Relaxed structures: P6/mmm ScB2(0001) on P63mc CdS(0001)A

7 cells of ScB2(0001) on 4 of CdS(0001)A, with [1-540] along [11-20]; the film is strained by −0.2% and −0.2% in the plane and +0.2% along its normal. The learned potential PET-MAD placed the film on the substrate, for up to three pairs of terminations. DFT then relaxed up to 6 Å on each side of the interface, with the rest of the substrate held and the rest of the film rigid, and the same atoms of each slab alone.

The interface (56 B, 28 Cd, 28 S and 28 Sc atoms), relaxed in r2SCAN+rVV10:
140
Lattice="8.2985 0 0 -4.1492 7.1867 0 0 0 50.4" pbc="T T F"
Cd -0.062 2.398 7.388
S 4.138 4.802 8.319
S 1.906 1.29 8.685
S 6.316 1.287 8.684
S -0.014 4.655 8.685
Cd 4.098 2.542 9.344
Cd 2.188 5.937 9.343
Cd -2.219 5.955 9.36
Cd -0.033 2.427 10.089
S 4.149 2.393 11.954
S -2.072 5.99 11.964
S 2.072 5.99 11.957
S 0.002 2.389 12.462
Cd 2.075 1.198 12.88
Cd 6.224 1.198 12.88
Cd 0 4.791 12.88
Cd 4.149 4.791 12.88
S 2.075 1.198 15.42
S 6.224 1.198 15.42
S 0 4.791 15.42
S 4.149 4.791 15.42
Cd 0 2.396 16.26
Cd 4.149 2.396 16.26
Cd -2.075 5.989 16.26
Cd 2.075 5.989 16.26
S 0 2.396 18.801
S 4.149 2.396 18.801
S -2.075 5.989 18.801
S 2.075 5.989 18.801
Cd 2.075 1.198 19.64
Cd 6.224 1.198 19.64
Cd 0 4.791 19.64
Cd 4.149 4.791 19.64
S 2.075 1.198 22.181
S 6.224 1.198 22.181
S 0 4.791 22.181
S 4.149 4.791 22.181
Cd 0 2.396 23.021
Cd 4.149 2.396 23.021
Cd -2.075 5.989 23.021
Cd 2.075 5.989 23.021
S 0.053 2.573 25.518
S 1.906 6.017 25.509
S 4.022 2.421 25.561
S -2.054 5.936 25.705
Cd 6.269 1.303 26.21
Cd 3.939 4.843 26.316
Cd 1.937 1.197 26.453
Cd 0.139 4.784 26.904
Cd 7.246 0.269 28.544
Cd 4.835 2.262 28.471
Cd -2.564 5.54 28.481
S 1.838 1.278 29.06
S -0.614 3.389 29.093
S 2.753 4.414 29.061
S 0.178 6.514 29.065
Sc 0.745 4.764 30.803
Sc 5.478 0.651 30.903
Sc 0.139 1.697 30.875
Sc 3.091 2.707 30.876
Sc 6.059 3.726 30.908
Sc 3.717 5.786 30.908
Sc -1.614 6.846 30.906
B 7.259 0.32 32.603
B 3.7 0.999 32.593
B 1.922 1.344 32.595
B 6.666 2.029 32.593
B 4.879 2.373 32.589
B 1.329 3.058 32.571
B -0.447 3.401 32.597
B 4.288 4.08 32.595
B 2.511 4.426 32.592
B -1.031 5.103 32.58
B -2.816 5.452 32.585
B 1.925 6.129 32.59
B 0.149 6.471 32.591
B -3.409 7.166 32.591
Sc 5.482 0.659 34.36
Sc 0.142 1.687 34.365
Sc 3.106 2.712 34.373
Sc 6.072 3.742 34.366
Sc 0.739 4.766 34.373
Sc 3.699 5.796 34.367
Sc -1.629 6.817 34.37
B 7.258 0.317 36.12
B 3.701 1.002 36.12
B 1.923 1.344 36.12
B 6.665 2.029 36.12
B 4.887 2.371 36.12
B 1.33 3.055 36.12
B -0.448 3.397 36.12
B 4.294 4.082 36.12
B 2.516 4.424 36.12
B -1.041 5.108 36.12
B -2.819 5.451 36.12
B 1.923 6.135 36.12
B 0.145 6.477 36.12
B -3.412 7.162 36.12
Sc 5.479 0.66 37.888
Sc 0.145 1.686 37.888
Sc 3.108 2.713 37.888
Sc 6.072 3.74 37.888
Sc 0.737 4.766 37.888
Sc 3.701 5.793 37.888
Sc -1.634 6.82 37.888
B 7.258 0.314 39.642
B 3.703 0.998 39.642
B 1.924 1.341 39.642
B 6.667 2.025 39.642
B 4.887 2.367 39.642
B 1.332 3.051 39.642
B -0.447 3.394 39.642
B 4.296 4.078 39.642
B 2.516 4.421 39.642
B -1.039 5.104 39.642
B -2.818 5.447 39.642
B 1.925 6.131 39.642
B 0.145 6.474 39.642
B -3.41 7.158 39.642
Sc 5.478 0.656 41.449
Sc 0.143 1.682 41.449
Sc 3.107 2.709 41.449
Sc 6.071 3.736 41.449
Sc 0.736 4.762 41.449
Sc 3.7 5.789 41.449
Sc -1.635 6.816 41.449
B 7.257 0.313 43.077
B 3.7 0.995 43.075
B 1.922 1.34 43.077
B 6.663 2.022 43.075
B 4.886 2.367 43.077
B 1.329 3.048 43.075
B -0.449 3.393 43.077
B 4.292 4.075 43.075
B 2.515 4.42 43.077
B -1.042 5.102 43.075
B -2.82 5.447 43.077
B 1.921 6.128 43.075
B 0.144 6.473 43.077
B -3.413 7.155 43.075

The strained slab of P6/mmm ScB2(0001) alone (56 B and 28 Sc atoms), relaxed in r2SCAN+rVV10:
84
Lattice="8.2985 0 0 -4.1492 7.1867 0 0 0 25.6" pbc="T T F"
Sc 5.457 0.659 6.696
Sc 0.123 1.686 6.696
Sc 3.086 2.712 6.696
Sc 6.05 3.74 6.697
Sc 0.716 4.766 6.696
Sc 3.679 5.793 6.695
Sc -1.655 6.819 6.696
B 7.237 0.313 8.405
B 3.681 0.997 8.408
B 1.902 1.34 8.405
B 6.644 2.024 8.406
B 4.866 2.367 8.405
B 1.31 3.051 8.407
B -0.469 3.393 8.405
B 4.273 4.078 8.407
B 2.496 4.42 8.406
B -1.061 5.104 8.407
B -2.84 5.447 8.405
B 1.903 6.131 8.407
B 0.123 6.473 8.405
B -3.432 7.158 8.407
Sc 5.461 0.659 10.195
Sc 0.126 1.686 10.195
Sc 3.09 2.712 10.195
Sc 6.054 3.739 10.196
Sc 0.719 4.765 10.195
Sc 3.683 5.793 10.196
Sc -1.652 6.819 10.195
B 7.241 0.315 11.948
B 3.684 0.999 11.948
B 1.906 1.342 11.948
B 6.648 2.026 11.948
B 4.87 2.368 11.948
B 1.313 3.053 11.948
B -0.465 3.395 11.948
B 4.277 4.079 11.948
B 2.498 4.422 11.948
B -1.058 5.106 11.948
B -2.836 5.448 11.948
B 1.906 6.133 11.948
B 0.128 6.475 11.948
B -3.429 7.159 11.948
Sc 5.462 0.657 13.716
Sc 0.128 1.684 13.716
Sc 3.091 2.711 13.716
Sc 6.055 3.737 13.716
Sc 0.72 4.764 13.716
Sc 3.684 5.79 13.716
Sc -1.651 6.817 13.716
B 7.241 0.311 15.47
B 3.686 0.995 15.47
B 1.906 1.338 15.47
B 6.649 2.022 15.47
B 4.87 2.365 15.47
B 1.315 3.049 15.47
B -0.465 3.391 15.47
B 4.278 4.075 15.47
B 2.499 4.418 15.47
B -1.056 5.102 15.47
B -2.836 5.445 15.47
B 1.907 6.129 15.47
B 0.128 6.471 15.47
B -3.427 7.155 15.47
Sc 5.461 0.653 17.277
Sc 0.126 1.68 17.277
Sc 3.09 2.707 17.277
Sc 6.054 3.733 17.277
Sc 0.719 4.76 17.277
Sc 3.683 5.786 17.277
Sc -1.652 6.813 17.277
B 7.239 0.311 18.905
B 3.682 0.992 18.903
B 1.905 1.338 18.905
B 6.646 2.019 18.903
B 4.868 2.364 18.905
B 1.311 3.046 18.903
B -0.466 3.391 18.905
B 4.275 4.072 18.903
B 2.497 4.418 18.905
B -1.06 5.099 18.903
B -2.837 5.444 18.905
B 1.904 6.126 18.903
B 0.127 6.471 18.905
B -3.431 7.152 18.903

The interface (56 B, 28 Cd, 28 S and 28 Sc atoms), relaxed in r2SCAN+rVV10:
140
Lattice="8.2985 0 0 -4.1492 7.1867 0 0 0 50.4" pbc="T T F"
S 2.058 1.144 7.02
S -0.062 4.819 7.023
S 4.183 4.824 7.025
Cd 0.375 2.621 8.005
Cd 3.745 2.622 8.001
Cd 2.059 5.546 8
Cd -2.087 5.992 7.982
S -0.014 2.397 10.495
S 4.146 2.396 10.493
S -2.083 5.993 10.546
S 2.067 5.999 10.491
Cd 2.066 1.191 11.328
Cd 6.214 1.201 11.328
Cd -0.017 4.802 11.328
Cd 4.15 4.799 11.327
S 2.075 1.198 13.869
S 6.224 1.198 13.869
S 0 4.791 13.869
S 4.149 4.791 13.869
Cd 0 2.396 14.708
Cd 4.149 2.396 14.708
Cd -2.075 5.989 14.708
Cd 2.075 5.989 14.708
S 0 2.396 17.249
S 4.149 2.396 17.249
S -2.075 5.989 17.249
S 2.075 5.989 17.249
Cd 2.075 1.198 18.089
Cd 6.224 1.198 18.089
Cd 0 4.791 18.089
Cd 4.149 4.791 18.089
S 2.075 1.198 20.63
S 6.224 1.198 20.63
S 0 4.791 20.63
S 4.149 4.791 20.63
Cd 0 2.396 21.469
Cd 4.149 2.396 21.469
Cd -2.075 5.989 21.469
Cd 2.075 5.989 21.469
S 0 2.396 24.01
S 4.149 2.396 24.01
S -2.075 5.989 24.01
S 2.075 5.989 24.01
Cd 2.12 1.165 24.815
Cd -0.004 4.838 24.767
Cd 6.184 1.178 24.854
Cd 4.147 4.793 24.956
S 2.288 1.064 27.329
Cd 0.209 2.495 27.342
S -0.109 5.022 27.266
S 6.274 1.359 27.389
S 3.927 4.857 27.5
Cd -2.239 5.9 28.514
Cd 4.224 2.485 28.574
Cd 1.868 6.22 28.55
S 1.215 3.197 29.659
Sc 5.37 0.931 31.181
Sc 5.946 4.043 31.197
Sc 0.619 5.064 31.223
Sc 3.614 6.065 31.185
Sc 0.017 1.951 31.316
Sc 2.999 3.011 31.317
Sc -1.728 7.16 31.25
B 0.626 0.253 32.921
B 7.135 0.593 32.922
B 3.606 1.301 32.931
B 6.539 2.317 32.912
B -0.566 3.695 32.93
B 4.195 4.382 32.915
B 2.396 4.727 32.925
B -1.159 5.405 32.908
B -2.925 5.747 32.923
B 1.812 6.427 32.928
B 0.041 6.777 32.914
B 1.809 1.645 32.951
B 4.785 2.664 32.951
B 1.212 3.355 32.989
Sc 5.367 0.952 34.715
Sc 0.025 1.976 34.706
Sc 2.996 3.011 34.72
Sc 5.967 4.032 34.71
Sc 0.62 5.064 34.717
Sc 3.59 6.085 34.708
Sc -1.742 7.118 34.708
B 0.625 0.27 36.465
B 7.145 0.612 36.465
B 3.589 1.296 36.465
B 1.811 1.639 36.465
B 6.553 2.323 36.465
B 4.774 2.665 36.465
B 1.218 3.35 36.465
B -0.56 3.692 36.465
B 4.182 4.376 36.465
B 2.403 4.719 36.465
B -1.153 5.403 36.465
B -2.931 5.745 36.465
B 1.811 6.43 36.465
B 0.032 6.772 36.465
Sc 5.367 0.954 38.232
Sc 0.032 1.981 38.232
Sc 2.996 3.007 38.232
Sc 5.96 4.034 38.232
Sc 0.625 5.061 38.232
Sc 3.589 6.087 38.232
Sc -1.746 7.114 38.232
B 0.627 0.266 39.986
B 7.146 0.608 39.987
B 3.59 1.292 39.986
B 1.811 1.635 39.987
B 6.554 2.319 39.986
B 4.775 2.662 39.987
B 1.22 3.346 39.986
B -0.56 3.688 39.987
B 4.183 4.372 39.986
B 2.404 4.715 39.987
B -1.152 5.399 39.986
B -2.931 5.742 39.987
B 1.812 6.426 39.986
B 0.033 6.769 39.987
Sc 5.366 0.95 41.794
Sc 0.031 1.977 41.794
Sc 2.995 3.003 41.794
Sc 5.958 4.03 41.794
Sc 0.624 5.057 41.794
Sc 3.587 6.083 41.794
Sc -1.747 7.11 41.794
B 0.623 0.263 43.42
B 7.144 0.608 43.422
B 3.587 1.29 43.42
B 1.81 1.635 43.422
B 6.551 2.316 43.42
B 4.773 2.661 43.422
B 1.216 3.343 43.42
B -0.561 3.688 43.422
B 4.18 4.37 43.42
B 2.402 4.715 43.422
B -1.155 5.396 43.42
B -2.932 5.741 43.422
B 1.809 6.423 43.42
B 0.031 6.768 43.422

The interface (56 B, 28 Cd, 28 S and 28 Sc atoms), relaxed in r2SCAN+rVV10:
140
Lattice="8.2985 0 0 -4.1492 7.1867 0 0 0 50.4" pbc="T T F"
S 2.058 1.144 7.133
S -0.062 4.819 7.136
S 4.183 4.824 7.137
Cd 0.375 2.621 8.118
Cd 3.745 2.622 8.114
Cd 2.059 5.546 8.113
Cd -2.087 5.992 8.094
S -0.014 2.397 10.608
S 4.146 2.396 10.605
S 2.067 5.999 10.604
S -2.083 5.993 10.659
Cd 2.066 1.191 11.441
Cd 6.214 1.201 11.44
Cd -0.017 4.802 11.44
Cd 4.15 4.799 11.44
S 2.075 1.198 13.982
S 6.224 1.198 13.982
S 0 4.791 13.982
S 4.149 4.791 13.982
Cd 0 2.396 14.821
Cd 4.149 2.396 14.821
Cd -2.075 5.989 14.821
Cd 2.075 5.989 14.821
S 0 2.396 17.362
S 4.149 2.396 17.362
S -2.075 5.989 17.362
S 2.075 5.989 17.362
Cd 2.075 1.198 18.202
Cd 6.224 1.198 18.202
Cd 0 4.791 18.202
Cd 4.149 4.791 18.202
S 2.075 1.198 20.742
S 6.224 1.198 20.742
S 0 4.791 20.742
S 4.149 4.791 20.742
Cd 0 2.396 21.582
Cd 4.149 2.396 21.582
Cd -2.075 5.989 21.582
Cd 2.075 5.989 21.582
S 0 2.396 24.123
S 4.149 2.396 24.123
S -2.075 5.989 24.123
S 2.075 5.989 24.123
Cd 6.191 1.187 24.892
Cd -0.003 4.828 24.931
Cd 2.113 1.18 24.956
Cd 4.151 4.783 25.037
S 6.067 1.18 27.383
S 2.198 1.121 27.473
S 0.041 4.915 27.487
S 4.19 4.727 27.58
Cd 0.007 2.479 27.695
Cd 4.158 2.365 28.641
Cd -2.045 5.901 28.625
Cd 2.143 5.952 28.554
S -0.182 0.686 29.505
B 7.138 0.926 31.045
B 3.627 1.572 31.025
B 4.846 2.962 31.026
B 2.463 5.026 31.047
B -1.144 5.672 31.009
B -2.849 5.988 31.045
B 1.803 6.667 31.031
B 0.085 7.066 31.019
B 0.736 0.543 31.086
B 1.891 1.957 31.079
B 6.562 2.65 31.053
B 1.227 3.608 31.086
B -0.494 3.952 31.066
B 4.204 4.676 31.062
Sc 2.455 0.216 32.689
Sc 5.424 1.223 32.683
Sc 0.07 2.26 32.734
Sc 3.051 3.309 32.685
Sc -2.303 4.308 32.725
Sc 0.635 5.332 32.69
Sc 3.634 6.379 32.715
B 0.672 0.551 34.503
B 7.186 0.893 34.498
B 3.634 1.578 34.501
B 1.859 1.924 34.502
B 6.591 2.601 34.504
B 4.814 2.946 34.504
B 1.263 3.632 34.506
B -0.518 3.976 34.51
B 4.222 4.657 34.502
B 2.441 5.003 34.506
B -1.112 5.686 34.505
B -2.888 6.032 34.507
B 1.849 6.706 34.498
B 0.075 7.058 34.496
Sc 2.445 0.21 36.252
Sc 5.409 1.236 36.252
Sc 0.074 2.263 36.252
Sc 3.038 3.29 36.252
Sc -2.297 4.316 36.252
Sc 0.667 5.343 36.252
Sc 3.631 6.37 36.252
B 0.667 0.552 38.02
B 7.187 0.894 38.02
B 3.631 1.579 38.02
B 1.853 1.921 38.02
B 6.595 2.605 38.02
B 4.816 2.947 38.02
B 1.26 3.632 38.02
B -0.518 3.974 38.02
B 4.224 4.659 38.02
B 2.445 5.001 38.02
B -1.111 5.685 38.02
B -2.889 6.027 38.02
B 1.853 6.712 38.02
B 0.074 7.054 38.02
Sc 2.445 0.212 39.774
Sc 5.409 1.239 39.774
Sc 0.074 2.265 39.774
Sc 3.038 3.292 39.774
Sc -2.297 4.319 39.774
Sc 0.667 5.345 39.774
Sc 3.63 6.372 39.774
B 0.664 0.55 41.561
B 7.185 0.893 41.562
B 3.628 1.577 41.561
B 1.85 1.92 41.562
B 6.592 2.604 41.561
B 4.814 2.947 41.562
B 1.257 3.63 41.561
B -0.521 3.973 41.562
B 4.221 4.657 41.561
B 2.443 5 41.562
B -1.114 5.684 41.561
B -2.892 6.027 41.562
B 1.85 6.71 41.561
B 0.072 7.053 41.562
Sc 2.441 0.213 43.271
Sc 5.405 1.24 43.271
Sc 0.07 2.266 43.271
Sc 3.034 3.293 43.271
Sc -2.301 4.32 43.271
Sc 0.663 5.346 43.271
Sc 3.627 6.373 43.271

The strained slab of P6/mmm ScB2(0001) alone (56 B and 28 Sc atoms), relaxed in r2SCAN+rVV10:
84
Lattice="8.2985 0 0 -4.1492 7.1867 0 0 0 25.6" pbc="T T F"
B 0.666 0.55 6.734
B 7.203 0.905 6.734
B 3.63 1.577 6.734
B 1.869 1.932 6.734
B 6.593 2.603 6.734
B 4.832 2.959 6.734
B 1.259 3.63 6.734
B -0.502 3.986 6.734
B 4.222 4.657 6.734
B 2.461 5.012 6.734
B -1.112 5.683 6.734
B -2.873 6.039 6.734
B 1.851 6.71 6.734
B 0.09 7.065 6.734
Sc 2.453 0.214 8.315
Sc 5.417 1.241 8.315
Sc 0.082 2.268 8.315
Sc 3.045 3.294 8.315
Sc -2.289 4.321 8.315
Sc 0.674 5.348 8.315
Sc 3.638 6.375 8.315
B 0.674 0.555 10.148
B 7.195 0.901 10.148
B 3.638 1.581 10.148
B 1.86 1.928 10.148
B 6.602 2.608 10.148
B 4.824 2.954 10.148
B 1.267 3.635 10.148
B -0.511 3.981 10.148
B 4.231 4.661 10.148
B 2.453 5.008 10.148
B -1.104 5.688 10.148
B -2.882 6.034 10.148
B 1.86 6.715 10.148
B 0.082 7.061 10.148
Sc 2.453 0.215 11.886
Sc 5.417 1.241 11.886
Sc 0.082 2.268 11.886
Sc 3.046 3.295 11.886
Sc -2.289 4.321 11.886
Sc 0.675 5.348 11.886
Sc 3.638 6.375 11.886
B 0.674 0.557 13.653
B 7.195 0.899 13.653
B 3.638 1.583 13.653
B 1.86 1.926 13.653
B 6.602 2.61 13.653
B 4.824 2.952 13.653
B 1.267 3.637 13.653
B -0.511 3.979 13.653
B 4.231 4.663 13.653
B 2.453 5.006 13.653
B -1.104 5.69 13.653
B -2.882 6.032 13.653
B 1.86 6.717 13.653
B 0.082 7.059 13.653
Sc 2.452 0.217 15.407
Sc 5.416 1.244 15.407
Sc 0.081 2.27 15.407
Sc 3.045 3.297 15.407
Sc -2.29 4.324 15.407
Sc 0.674 5.35 15.407
Sc 3.638 6.377 15.407
B 0.672 0.555 17.194
B 7.192 0.898 17.196
B 3.636 1.582 17.194
B 1.857 1.925 17.196
B 6.599 2.609 17.194
B 4.821 2.952 17.196
B 1.265 3.635 17.194
B -0.514 3.978 17.196
B 4.228 4.662 17.194
B 2.45 5.005 17.196
B -1.106 5.689 17.194
B -2.885 6.032 17.196
B 1.857 6.715 17.194
B 0.079 7.058 17.196
Sc 2.449 0.218 18.905
Sc 5.412 1.245 18.905
Sc 0.078 2.271 18.905
Sc 3.041 3.298 18.905
Sc -2.293 4.325 18.905
Sc 0.67 5.351 18.905
Sc 3.634 6.378 18.905
